Relaxed surfaces of La6VO12 (R-3)

Miller indices refer to the conventional cell with roughly a = 10.3 Å, c = 9.8 Å. A slab's termination, or an adsorbate's site, needn't be the most stable one. Unless it was free, the lattice is the bulk crystal's, which may come from another functional.

A (21-31) slab (24 La, 48 O and 4 V atoms, net moment 3.8 μB), relaxed in r2SCAN with the first 34 atoms held:
76
Lattice="6.7653 0 0 2.9499 13.9117 0 0 0 27.7801" pbc="T T F"
O 4.222 4.135 11.536
O 4.106 12.146 11.494
O 1.433 6.239 11.819
O 3.821 7.707 11.918
La 5.505 2.119 12.071
La 2.031 3.814 12.25
La 5.644 5.981 12.26
V 1.967 8.018 12.303
La 5.054 10.056 12.347
La 8.667 12.222 12.357
La 2.244 0.006 12.536
O 6.877 8.33 12.689
O 2.5 9.798 12.787
O 6.593 3.891 13.113
O 6.477 11.902 13.07
O 3.35 1.989 13.21
O 6.583 0.422 13.613
O 2.149 7.597 14.167
O 5.381 6.03 14.57
O 2.139 4.128 14.667
O 5.205 10.028 14.71
O 9.182 12.132 14.993
O 4.805 13.6 15.091
La 6.488 8.012 15.244
La 3.015 9.708 15.423
La 6.628 11.874 15.433
V 0 0 15.477
La 3.087 2.038 15.52
La 6.7 4.204 15.531
La 3.227 5.899 15.709
O 4.911 0.311 15.862
O 0.533 1.78 15.961
O 4.51 3.883 16.244
O 7.576 9.784 16.287
O 6.667 8.046 8.179
O 3.256 9.969 8.231
O 6.598 12.218 8.287
O 3.187 6.133 8.438
O 0.579 0.492 8.737
La 7.712 10.02 8.802
La 4.867 0.248 9.028
O 2.843 1.799 8.971
La 4.492 8.05 9.015
La 4.265 11.821 9.129
La 4.136 4.173 9.22
La 7.847 6.353 9.333
V 1.153 2.01 9.491
O 5.949 2.482 9.522
O 1.536 3.848 9.638
O 8.629 12.032 9.788
O 5.606 5.946 9.851
O 5.534 10.024 10.019
O 1.836 8.449 10.481
O 4.431 0.157 11.246
O 1.151 1.687 11.192
O 4.3 7.861 16.534
O 7.58 6.331 16.588
O 3.081 13.481 17.299
O 6.148 11.906 17.761
O 3.126 2.072 17.929
O 3.052 9.898 17.992
O 7.196 4.17 18.142
O 2.783 5.537 18.258
V 7.579 6.009 18.289
La 0.885 1.665 18.447
La 4.596 3.846 18.56
La 7.417 10.109 18.652
O 5.889 6.22 18.809
La 3.865 7.771 18.753
La 7.19 13.88 18.765
O 8.153 7.527 19.043
La 3.97 11.91 18.979
O 5.545 1.885 19.343
O 5.083 9.712 19.493
O 8.425 11.961 19.55
O 5.015 13.884 19.601

A (01-12) slab (18 La, 36 O and 3 V atoms, net moment 1 μB), relaxed in r2SCAN with the first 19 atoms held:
57
Lattice="6.7653 0 0 0 10.2393 0 0 0 28.0148" pbc="T T F"
La 2.031 8.642 12.132
O 5.894 5.593 12.407
O 6.593 9.473 12.379
V 0.983 5.12 12.554
O 2.139 0.766 12.73
O 2.838 4.647 12.702
La 6.7 1.597 12.977
O 4.51 2.142 13.538
O 1.166 6.697 13.633
La 5.505 7.852 13.642
O 0.45 4.015 14.031
O 3.35 8.863 14.183
La 4.661 4.329 14.433
La 3.087 0.79 14.988
O 4.398 6.496 15.238
O 0.533 1.105 15.39
La 2.244 7.507 15.778
O 6.583 8.661 15.788
O 3.238 2.977 15.883
O 2.233 10.138 7.132
La 2.958 3.811 7.814
O 0.836 4.394 8.078
O 6.597 0.681 8.32
O 3.164 5.876 8.341
V 1.497 0.287 8.524
La 1.036 6.694 8.757
O 2.134 1.783 9.211
O 5.734 7.23 9.39
La 6.478 2.876 9.493
O 4.296 3.729 9.656
O 1.424 9.165 9.659
La 5.594 9.406 10.212
La 4.159 5.961 10.593
O 5.336 1.395 10.911
O 1.591 6.264 10.987
O 0.808 3.51 11.445
O 4.192 8.118 11.537
La 3.233 2.442 11.553
La 1.076 3.632 16.494
O 5.603 4.412 16.664
O 5.025 0.624 16.753
V 6.763 10.047 16.781
O 1.117 6.002 17.141
O 1.84 9.812 17.055
La 5.64 6.691 17.229
O 3.529 7.36 17.796
La 4.573 2.738 17.914
O 0.187 2.355 18.325
O 6.238 9.21 18.261
O 2.647 4.03 18.832
La 3.745 9.5 18.831
La 2.068 6.346 19.345
O 3.371 1.423 19.58
O 6.316 5.661 19.727
La 1.532 2.524 20.01
O 2.717 8.194 20.276
O 0.189 4.823 20.531

A (21-31) slab (24 La, 48 O and 4 V atoms), relaxed in r2SCAN with the first 36 atoms held:
76
Lattice="6.7653 0 0 2.9499 13.9117 0 0 0 28.8884" pbc="T T F"
O 3.415 1.78 11.951
O 3.122 13.789 12.048
O 3.238 5.778 12.09
O 7.215 7.882 12.374
O 2.838 9.35 12.472
La 4.521 3.762 12.625
La 7.813 5.457 12.804
La 4.661 7.624 12.814
V 7.749 9.661 12.857
La 4.071 11.699 12.901
La 7.684 13.865 12.911
La 1.261 1.649 13.09
O 5.894 9.973 13.243
O 8.282 11.441 13.341
O 5.493 13.545 13.624
O 5.609 5.534 13.667
O 2.367 3.632 13.764
O 5.599 2.065 14.167
O 7.931 9.24 14.721
O 4.398 7.673 15.124
O 7.921 5.771 15.221
O 4.222 11.671 15.264
O 8.198 13.775 15.547
O 0.871 1.332 15.645
La 5.505 9.655 15.799
V 5.782 1.643 16.031
La 8.797 11.351 15.977
La 5.644 13.517 15.988
La 2.104 3.681 16.074
La 5.717 5.847 16.085
La 2.244 7.543 16.263
O 3.927 1.955 16.417
O 6.315 3.423 16.515
O 3.527 5.526 16.798
O 6.593 11.427 16.841
O 3.35 9.525 16.938
O 5.453 9.742 8.829
O 5.201 4.393 8.933
O 5.31 13.898 8.863
O 2.089 7.798 8.962
O 6.234 2.105 9.385
O 1.794 3.4 9.422
La 6.266 11.76 9.519
La 3.748 1.686 9.609
La 3.065 5.824 9.721
La 3.195 13.785 9.773
V 6.953 3.702 9.94
La 6.748 8.063 9.859
La 3.322 9.49 9.919
O 4.69 4.049 10.249
O 7.295 5.496 10.193
O 7.683 13.537 10.297
O 4.507 7.577 10.413
O 4.193 11.694 10.477
O 7.579 10.116 10.895
O 6.963 3.357 11.67
O 6.568 7.948 17.218
O 5.952 1.188 17.993
O 5.522 13.522 18.412
O 2.259 3.727 18.475
O 2.075 7.255 18.64
O 8.798 11.679 18.591
O 6.235 5.808 18.695
V 6.577 7.603 18.949
La 3.443 1.815 18.97
La 6.783 3.241 19.029
La 6.521 11.431 19.115
La 3.701 5.481 19.168
La 3.017 9.618 19.28
La 3.449 13.456 19.37
O 4.971 7.905 19.467
O 7.297 9.2 19.504
O 4.676 3.506 19.927
O 1.565 6.912 19.956
O 4.405 11.318 20.026
O 1.313 1.562 20.06

A (11-20) slab (12 La, 24 O and 2 V atoms, net moment 2 μB), relaxed in r2SCAN with the first 14 atoms held:
38
Lattice="6.7653 0 0 -1.9666 8.6236 0 0 0 25.5862" pbc="T T F"
La 0.277 7.535 11.026
O 3.527 0.983 11.27
La 5.717 0.423 11.816
O -0.801 5.39 11.835
O 2.432 6.995 12.037
O -0.45 2.835 12.308
O 1.156 0.176 12.647
La 2.104 2.433 12.623
O 3.927 4.164 12.94
V -0.983 4.312 13.413
O 0.871 4.46 13.886
La 2.695 6.19 14.203
O 3.643 8.448 14.179
O 5.249 5.788 14.517
O 4.156 8.429 7.338
V 0.066 0.139 8.743
O 1.777 0.385 8.747
La 3.577 1.977 9.108
O 4.581 3.994 9.125
O 6.008 1.503 9.513
O 1.205 5.872 9.71
O 4.637 7.53 9.992
La -0.086 3.961 10.076
O 2.153 3.276 10.362
La 3.358 5.404 10.52
O 2.413 1.641 14.789
O 5.613 3.222 14.983
La -0.844 8.145 15.016
La 4.531 1.172 15.743
O 1.401 7.656 15.796
La 1.411 3.163 16.293
O 2.589 5.265 16.481
O 0.103 1.067 16.65
La 4.881 4.746 16.735
O 3.595 2.698 17.192
O -1.055 6.984 17.179
La 1.064 6.542 17.749
O 0.183 4.515 17.781

A (10-11) slab (12 La, 24 O and 2 V atoms, net moment 1.8 μB), relaxed in r2SCAN with the first 15 atoms held:
38
Lattice="6.7653 0 0 -0.9833 6.6935 0 0 0 28.6059" pbc="T T F"
O 3.238 1.644 11.938
La 1.048 2.422 12.015
La 2.104 6.088 12.662
O -0.45 6.587 12.767
O 2.367 3.912 13.442
La 4.521 2.791 13.68
O 4.911 0.267 14.19
O 0.183 1.901 14.416
V 0 0 14.608
O 5.599 4.792 14.799
O 0.871 6.427 15.025
La 1.261 3.903 15.536
O 3.415 2.781 15.774
O 6.232 0.106 16.449
La 3.678 0.606 16.554
O 0.393 1.677 7.268
V 1.098 0.82 8.444
O -0.097 5.802 8.378
O 2.841 0.922 8.554
La 2.306 5.124 8.918
O 4.19 3.959 9.218
O 0.297 1.195 9.986
La 4.604 1.865 9.956
La 5.664 5.329 10.616
O 3.5 6.255 10.591
O 1.21 4.589 10.813
O 5.615 3.224 11.671
La 4.757 4.298 17.218
O 2.532 5.04 17.325
O 0.166 3.373 17.492
O 2.274 0.512 18.538
La 0.042 1.232 18.539
O 4.568 2.108 18.511
O 5.648 5.585 19.084
La 1.066 4.846 19.219
O 1.27 2.633 20.158
La 3.213 1.646 20.25
O 2.314 6.089 21.08

A (10-10) slab (24 La, 48 O and 4 V atoms, net moment 4 μB), relaxed in r2SCAN with the first 28 atoms held:
76
Lattice="9.8688 0 0 0 10.2393 0 0 0 28.0509" pbc="T T F"
La 0.14 5.91 11.892
La 6.72 7.852 12.082
O 9.153 8.097 12.195
O 4.321 8.661 12.183
V 3.29 0 12.548
O 2.259 1.578 12.912
O 7.295 2.142 12.9
La 9.728 2.387 13.013
La 6.439 4.329 13.203
O 4.005 4.353 13.472
La 3.43 6.717 13.669
O 2.259 9.135 13.732
O 5.864 6.496 13.824
O 8.838 4.647 13.955
O 4.321 0.473 14.096
O 7.295 8.863 14.227
O 1.031 6.224 14.319
La 9.728 8.642 14.382
O 9.153 0.766 14.579
La 6.72 0.79 14.848
La 3.43 2.732 15.038
O 1.031 3.542 15.139
O 5.864 2.977 15.151
V 0 5.12 15.503
O 8.838 6.697 15.868
O 4.005 7.262 15.855
La 6.439 7.507 15.969
La 3.149 9.449 16.159
O 8.53 9.021 7.881
La 6.33 8.925 8.26
O 0.99 0.736 8.403
O 4.101 8.733 8.412
O 5.684 0.847 8.62
O 7.75 4.203 8.992
La 3.406 0.697 9.056
La 0.143 2.868 9.182
O 2.419 2.804 9.254
O 5.923 6.5 9.438
V 6.689 5.068 9.969
O 0.824 7.255 9.951
La 3.037 7.554 10.136
La 9.686 9.338 10.126
O 7.154 9.386 10.376
O 9.063 1.446 10.654
La 6.657 1.469 10.666
O 5.602 3.948 10.741
O 2.255 9.735 10.934
O 0.683 3.752 11.244
O 4.308 1.116 11.33
La 3.099 3.49 11.422
O 7.591 5.62 11.356
O 2.633 5.841 11.593
O 0.657 9.518 16.458
La 0.19 1.629 16.629
O 8.851 4.004 16.721
O 5.568 9.739 16.695
O 2.606 1.368 16.807
O 1.035 5.624 17.117
O 7.556 1.172 17.31
O 4.096 3.674 17.397
La 6.502 3.651 17.385
O 6.004 5.973 17.675
La 3.472 6.021 17.925
La 0.253 7.805 17.915
V 6.47 0.052 18.082
O 2.466 8.104 18.1
O 7.235 8.859 18.613
O 0.871 2.316 18.797
La 3.146 2.252 18.869
La 9.752 4.423 18.995
O 5.408 0.916 19.059
O 7.474 4.273 19.431
O 2.299 4.383 19.648
O 9.057 6.626 19.639
La 6.829 6.434 19.791
O 4.628 6.338 20.17

A (0001) slab (24 La, 48 O and 4 V atoms, net moment 3.8 μB), relaxed in r2SCAN with the first 32 atoms held:
76
Lattice="10.2393 0 0 5.1196 8.8675 0 0 0 27.5706" pbc="T T F"
O 6.496 1.277 11.425
O 2.977 2.604 11.425
O 5.886 4.987 11.425
La 4.329 0.655 12
La 7.507 3.422 12
La 3.523 4.79 12
V 10.239 5.912 12.141
La 11.029 2.3 12.281
La 6.717 7.033 12.281
La 12.972 8.402 12.281
O 2.142 0.352 12.856
O 8.863 1.679 12.856
O 4.353 6.836 12.856
O 11.344 4.728 13.171
O 8.661 5.547 13.171
O 10.712 7.46 13.171
O 4.647 1.407 14.399
O 6.697 3.32 14.399
O 4.015 4.14 14.399
O 11.006 2.031 14.715
O 6.496 7.188 14.715
O 13.217 8.515 14.715
La 2.387 0.466 15.29
La 8.642 1.834 15.29
La 4.329 6.567 15.29
V 5.12 2.956 15.43
La 11.836 4.077 15.57
La 7.852 5.446 15.57
La 11.029 8.212 15.57
O 9.473 3.88 16.146
O 12.382 6.264 16.146
O 8.863 7.591 16.146
O 1.553 0.357 7.944
O 9.153 1.166 7.944
O 4.653 7.344 7.944
O 11.55 4.307 8.194
O 8.195 5.579 8.194
O 10.973 7.849 8.194
V 0 0 8.649
La 9.46 3.641 8.769
La 12.596 6.372 8.769
La 8.662 7.722 8.769
La 6.782 1.003 9.078
La 2.597 2.493 9.078
La 5.98 5.372 9.078
O 4.35 0.979 9.453
O 7.216 3.278 9.453
O 3.792 4.611 9.453
O 10.735 1.738 9.943
O 6.377 7.569 9.943
O 13.606 8.428 9.943
O 9.701 4.378 11.087
O 11.837 6.212 11.087
O 9.18 7.145 11.087
O 6.179 1.723 16.483
O 3.522 2.655 16.483
O 5.658 4.49 16.483
O 1.753 0.439 17.627
O 8.982 1.299 17.627
O 4.624 7.129 17.627
O 11.567 4.257 18.118
O 8.143 5.59 18.118
O 11.009 7.888 18.118
La 9.379 3.496 18.492
La 12.762 6.375 18.492
La 8.577 7.865 18.492
La 6.697 1.146 18.802
La 2.763 2.495 18.802
La 5.899 5.227 18.802
V 0 0 18.921
O 4.386 1.019 19.376
O 7.164 3.289 19.376
O 3.809 4.56 19.376
O 10.706 1.524 19.627
O 6.206 7.701 19.627
O 13.806 8.51 19.627

A (3-1-21) slab (24 La, 48 O and 4 V atoms, net moment 4 μB), relaxed in r2SCAN with the first 40 atoms held:
76
Lattice="6.7653 0 0 -2.9499 13.9117 0 0 0 30.5193" pbc="T T F"
O 5.249 6.86 12.07
O -2.416 12.945 12.102
La 0.137 12.456 12.247
O 0.183 1.583 12.603
La 1.261 3.876 12.64
O 3.643 9.457 12.734
O 4.911 0.037 13.179
O 3.415 3.001 13.381
La -0.918 8.922 13.416
O 2.544 5.712 13.63
V 0 0 13.673
O 1.272 8.2 13.716
La 4.734 4.99 13.93
O 0.401 10.91 13.965
O -1.095 13.875 14.167
O 0.173 4.455 14.612
La 2.555 10.036 14.706
O 3.633 12.329 14.743
La 3.678 1.456 15.099
O 6.232 0.966 15.243
O -1.433 7.052 15.276
La 1.121 6.562 15.42
O -1.784 9.602 15.776
La -0.706 11.894 15.813
O 4.626 3.564 15.907
O 2.944 8.055 16.352
La 0.065 3.029 16.589
O 1.448 11.02 16.554
V 4.799 8.018 16.846
O 0.577 13.73 16.803
O 2.255 2.307 16.89
O 1.384 5.017 17.138
La 2.767 13.008 17.104
O -0.112 7.982 17.341
O -1.794 12.473 17.785
La 3.538 4.142 17.88
O 4.616 6.435 17.917
La 1.711 9.474 18.273
O 6.315 1.159 18.449
O 4.265 8.985 18.417
O 0.812 11.591 7.718
La 1.763 13.328 8.759
O 3.901 12.693 9.238
O 5.459 6.139 9.406
La 0.519 9.882 9.398
O 5.573 1.351 9.485
O 2.356 8.993 10.145
La 0.868 0.702 10.377
O 1.497 11.701 10.446
O 3.169 0.27 10.521
O 2.309 2.69 10.672
La 3.712 10.94 10.823
V -0.758 5.813 10.891
O 0.958 5.909 11.065
O -0.779 10.24 11.218
La 4.508 1.993 11.534
O 5.647 4.231 11.604
La 2.637 7.474 11.933
La 2.162 0.544 18.586
O 5.917 3.787 18.915
La 0.29 6.025 18.985
O 2.628 11.69 19.301
O 3.841 2.109 19.454
V 5.557 2.205 19.628
La -1.863 10.99 19.696
O 2.489 5.328 19.848
O 1.63 7.749 19.999
La 3.931 7.316 20.142
O 0.352 10.229 20.074
O -0.507 12.937 20.374
O -0.774 6.667 21.034
O 6.105 1.88 21.113
La 1.33 12.048 21.121
O 4.713 9.237 21.281
La 0.086 8.602 21.76
O 1.036 10.339 22.801

A (10-10) slab (24 La, 48 O and 4 V atoms, net moment 3.8 μB), relaxed in r2SCAN with the first 28 atoms held:
76
Lattice="9.8688 0 0 0 10.2393 0 0 0 27.3216" pbc="T T F"
La 0.14 0.79 11.527
La 6.72 2.732 11.717
O 9.153 2.977 11.831
O 4.321 3.542 11.818
V 3.29 5.12 12.183
O 2.259 6.697 12.548
O 7.295 7.262 12.535
La 9.728 7.507 12.649
La 6.439 9.449 12.838
O 4.005 9.473 13.107
La 3.43 1.597 13.304
O 2.259 4.015 13.367
O 5.864 1.376 13.46
O 8.838 9.766 13.59
O 4.321 5.593 13.732
O 7.295 3.744 13.862
O 1.031 1.105 13.955
La 9.728 3.523 14.017
O 9.153 5.886 14.214
La 6.72 5.91 14.483
La 3.43 7.852 14.673
O 5.864 8.097 14.787
O 1.031 8.661 14.774
V 0 0 15.139
O 8.838 1.578 15.503
O 4.005 2.142 15.491
La 6.439 2.387 15.605
La 3.149 4.329 15.794
La 6.064 3.504 8.03
O 3.874 3.58 7.979
O 6.434 0.794 8.2
O 0.869 5.728 8.237
O 5.625 5.757 8.254
La 3.265 5.811 8.651
La 0.253 7.822 8.812
O 2.54 7.994 8.878
O 7.729 8.705 8.912
O 0.722 2.121 9.537
V 6.769 9.974 9.5
O 5.412 1.926 9.803
La 3.032 2.441 9.802
O 7.299 4.214 9.844
La 9.759 4.285 9.861
La 6.655 6.564 10.173
O 5.535 9.08 10.346
O 9.09 6.471 10.455
O 2.236 4.602 10.631
O 7.619 0.472 10.843
O 0.695 8.837 10.877
O 4.305 6.199 10.96
La 3.108 8.611 11.039
O 2.53 0.73 11.262
O 0.76 4.39 16.06
La 0.182 6.748 16.283
O 2.594 6.522 16.445
O 8.853 9.16 16.362
O 5.539 4.648 16.478
O 1.053 0.518 16.691
O 4.068 8.887 16.866
O 7.623 6.279 16.976
La 6.503 8.795 17.149
La 3.399 0.835 17.461
O 5.859 0.905 17.478
La 0.257 2.679 17.519
O 7.747 3.193 17.519
O 2.568 2.999 17.785
V 6.389 5.385 17.821
O 5.429 6.654 18.41
O 0.749 7.365 18.443
La 3.037 7.537 18.509
La 0.025 9.548 18.671
O 6.725 4.325 19.121
O 2.42 9.631 19.085
O 7.533 9.601 19.068
O 9.285 1.54 19.343
La 7.095 1.616 19.292

A (40-41) slab (30 La, 60 O and 5 V atoms, net moment 1 μB), relaxed in r2SCAN with the first 35 atoms held:
95
Lattice="10.2393 0 0 5.1196 13.4863 0 0 0 26.4097" pbc="T T F"
La 2.732 2.323 11.339
O 13.983 11.86 11.395
O 9.766 10.295 11.468
La 5.91 12.558 11.875
O 4.015 7.037 11.971
O 8.097 13.46 11.984
O 9.473 5.276 12.101
La 13.762 9.52 12.08
O 5.886 10.124 12.146
La 11.836 5.88 12.167
O 7.262 1.941 12.263
O 11.344 8.364 12.275
La 9.449 2.842 12.372
O 5.593 5.105 12.779
O 1.376 3.54 12.852
La 12.627 13.078 12.908
O 8.661 8.543 13.075
V 10.239 9.629 13.205
O 11.817 10.715 13.335
La 7.852 6.18 13.502
O 9.766 0.666 13.631
O 3.744 2.232 13.558
La 5.91 2.929 14.038
O 8.097 3.831 14.146
O 9.135 10.894 14.134
La 8.642 13.378 14.243
O 5.886 0.496 14.309
O 4.353 9.133 14.264
La 6.717 9.738 14.33
O 12.382 5.798 14.426
O 6.224 12.221 14.438
La 4.329 6.7 14.535
O 10.712 8.962 14.942
O 6.496 7.397 15.015
La 2.387 3.449 15.071
O 4.781 10.862 7.622
O 12.677 7.595 7.833
La 6.407 12.247 7.899
O 10.908 1.912 8.048
La 4.345 8.598 8.203
O 4.907 0.863 8.509
O 8.29 0.954 8.657
La 2.729 5.461 8.732
O 11.01 10.974 8.875
La 13.149 11.982 9.216
V 9.868 1.532 9.258
O 4.669 6.611 9.431
O 8.839 7.889 9.386
O 5.161 13.131 9.397
La 11.077 8.729 9.479
O 4.209 1.432 9.579
O 7.471 11.296 9.595
O 11.067 6.127 9.767
O 13.366 9.557 9.761
O 8.989 3.085 9.892
La 8.76 5.656 9.93
La 6.659 2.061 10.005
La 9.611 12.331 10.192
O 6.111 4.56 10.251
O 3.1 4.556 10.699
O 11.644 13.261 10.695
O 10.794 1.508 10.87
La 7.72 9.234 10.897
V 5.379 5.908 11.128
O 6.825 6.884 11.241
O 13.653 12.374 15.169
V 15.099 13.35 15.282
O 4.565 4.264 15.54
La 12.759 10.024 15.513
O 2.019 1.216 15.711
O 8.835 5.997 15.715
O 9.248 1.211 16.158
La 10.868 6.926 16.218
La 8.7 3.71 16.404
La 6.599 0.116 16.48
O 6.37 2.686 16.518
O 7.113 9.701 16.648
O 9.411 13.131 16.643
O 11.15 4.339 16.831
O 13.008 7.962 16.814
La 9.401 10.529 16.93
O 5.079 6.127 17.013
O 11.64 11.369 17.024
O 5.57 12.647 16.978
V 5.491 4.239 17.152
La 7.329 7.275 17.193
O 9.469 8.284 17.535
La 2.39 0.31 17.678
O 7.069 4.818 17.753
O 10.452 4.908 17.901
La 5.894 10.659 18.207
O 4.451 3.859 18.362
La 3.833 7.01 18.511
O 7.802 11.663 18.577
O 5.458 8.396 18.788
